Relaxed crystal structures

ThSiN3 (P21/c), relaxed in r2SCAN:
{"group": "P2_1/c", "cell": {"a": 6.837, "b": 5.039, "c": 9.136, "beta": 129.04}, "sites": [["Th", "4e", 0.2301, 0.2362, 0.3712], ["Si", "4e", 0.3296, 0.7411, 0.6387], ["N", "4e", 0.0683, 0.5753, 0.59], ["N", "4e", 0.279, 0.7614, 0.9262], ["N", "4e", 0.3859, 0.074, 0.6985]]}

ScThN3 (P4/mbm), relaxed in r2SCAN:
{"group": "P4/mbm", "cell": {"a": 5.317, "c": 4.693}, "sites": [["Th", "2c", 0, 0.5, 0.5], ["Sc", "2a", 0, 0, 0], ["N", "2b", 0, 0, 0.5], ["N", "4g", 0.0992, 0.5992, 0]]}

ThHfN3 (Cmce), relaxed in r2SCAN:
{"group": "Cmce", "cell": {"a": 7.544, "b": 10.234, "c": 8.054}, "sites": [["Th", "8f", 0, 0.2123, 0.238], ["Hf", "8d", 0.2822, 0, 0], ["N", "8e", 0.25, 0.0827, 0.25], ["N", "8f", 0, 0.0738, 0.9827], ["N", "8f", 0, 0.1328, 0.5254]]}

CeThN3 (C2/m), relaxed in r2SCAN:
{"group": "C2/m", "cell": {"a": 6.548, "b": 3.89, "c": 12.248, "beta": 95.3}, "sites": [["Th", "4i", 0.7644, 0, 0.1376], ["Ce", "4i", 0.1493, 0, 0.3818], ["N", "4i", 0.088, 0, 0.0435], ["N", "4i", 0.4387, 0, 0.2337], ["N", "4i", 0.8171, 0, 0.4247]]}

CeThN3 (C2/m), relaxed in PBEsol:
{"group": "C2/m", "cell": {"a": 6.515, "b": 3.865, "c": 12.057, "beta": 95.65}, "sites": [["Th", "4i", 0.7637, 0, 0.1387], ["Ce", "4i", 0.1478, 0, 0.3811], ["N", "4i", 0.088, 0, 0.0432], ["N", "4i", 0.4397, 0, 0.2342], ["N", "4i", 0.8168, 0, 0.4246]]}

HfZrN3 (C2/m), relaxed in r2SCAN:
{"group": "C2/m", "cell": {"a": 5.979, "b": 3.438, "c": 11.531, "beta": 95.77}, "sites": [["Hf", "4i", 0.7858, 0, 0.1332], ["Zr", "4i", 0.1442, 0, 0.3787], ["N", "4i", 0.0963, 0, 0.0466], ["N", "4i", 0.449, 0, 0.2308], ["N", "4i", 0.8193, 0, 0.4235]]}

LaPaN3 (C2/m), relaxed in r2SCAN:
{"group": "C2/m", "cell": {"a": 6.471, "b": 3.822, "c": 12.574, "beta": 95.79}, "sites": [["La", "4i", 0.7531, 0, 0.1313], ["Pa", "4i", 0.1441, 0, 0.3795], ["N", "4i", 0.0777, 0, 0.0466], ["N", "4i", 0.4479, 0, 0.2793], ["N", "4i", 0.8186, 0, 0.4344]]}

CeThN3 (R-3m), relaxed in r2SCAN:
{"group": "R-3m", "cell": {"a": 3.802, "c": 37.748}, "sites": [["Th", "6c", 0, 0, 0.2854], ["Ce", "6c", 0, 0, 0.1281], ["N", "6c", 0, 0, 0.0193], ["N", "6c", 0, 0, 0.4137], ["N", "6c", 0, 0, 0.191]]}

CeThN3 (C2/m), relaxed in r2SCAN:
{"group": "C2/m", "cell": {"a": 6.857, "b": 3.69, "c": 12.512, "beta": 105.62}, "sites": [["Th", "4i", 0.6876, 0, 0.1295], ["Ce", "4i", 0.1034, 0, 0.38], ["N", "4i", 0.9435, 0, 0.0391], ["N", "4i", 0.3865, 0, 0.231], ["N", "4i", 0.8014, 0, 0.4244]]}

CeThN3 (P21/c), relaxed in PBEsol:
{"group": "P2_1/c", "cell": {"a": 12.124, "b": 3.853, "c": 6.452, "beta": 96.32}, "sites": [["Ce", "4e", 0.1192, -0.0019, 0.3551], ["Th", "4e", 0.3636, 0.0119, 0.7535], ["N", "4e", 0.0746, 0.4987, 0.1851], ["N", "4e", 0.2645, 0.0021, 0.0663], ["N", "4e", 0.4645, 0.5957, 0.9318]]}

ThGeN3 (P21/c), relaxed in r2SCAN:
{"group": "P2_1/c", "cell": {"a": 6.966, "b": 5.119, "c": 9.265, "beta": 128.37}, "sites": [["Th", "4e", 0.2321, 0.2386, 0.3692], ["Ge", "4e", 0.3253, 0.7475, 0.6404], ["N", "4e", 0.0578, 0.5681, 0.5883], ["N", "4e", 0.2893, 0.7646, 0.9227], ["N", "4e", 0.3642, 0.1031, 0.6831]]}

LaAcN3 (I213), relaxed in r2SCAN:
{"group": "I2_13", "cell": {"a": 8.603}, "sites": [["Ac", "8a", 0.0443, 0.0443, 0.0443], ["La", "8a", 0.2943, 0.2943, 0.2943], ["N", "12b", 0.2958, 0, 0.25], ["N", "12b", 0.4661, 0, 0.25]]}
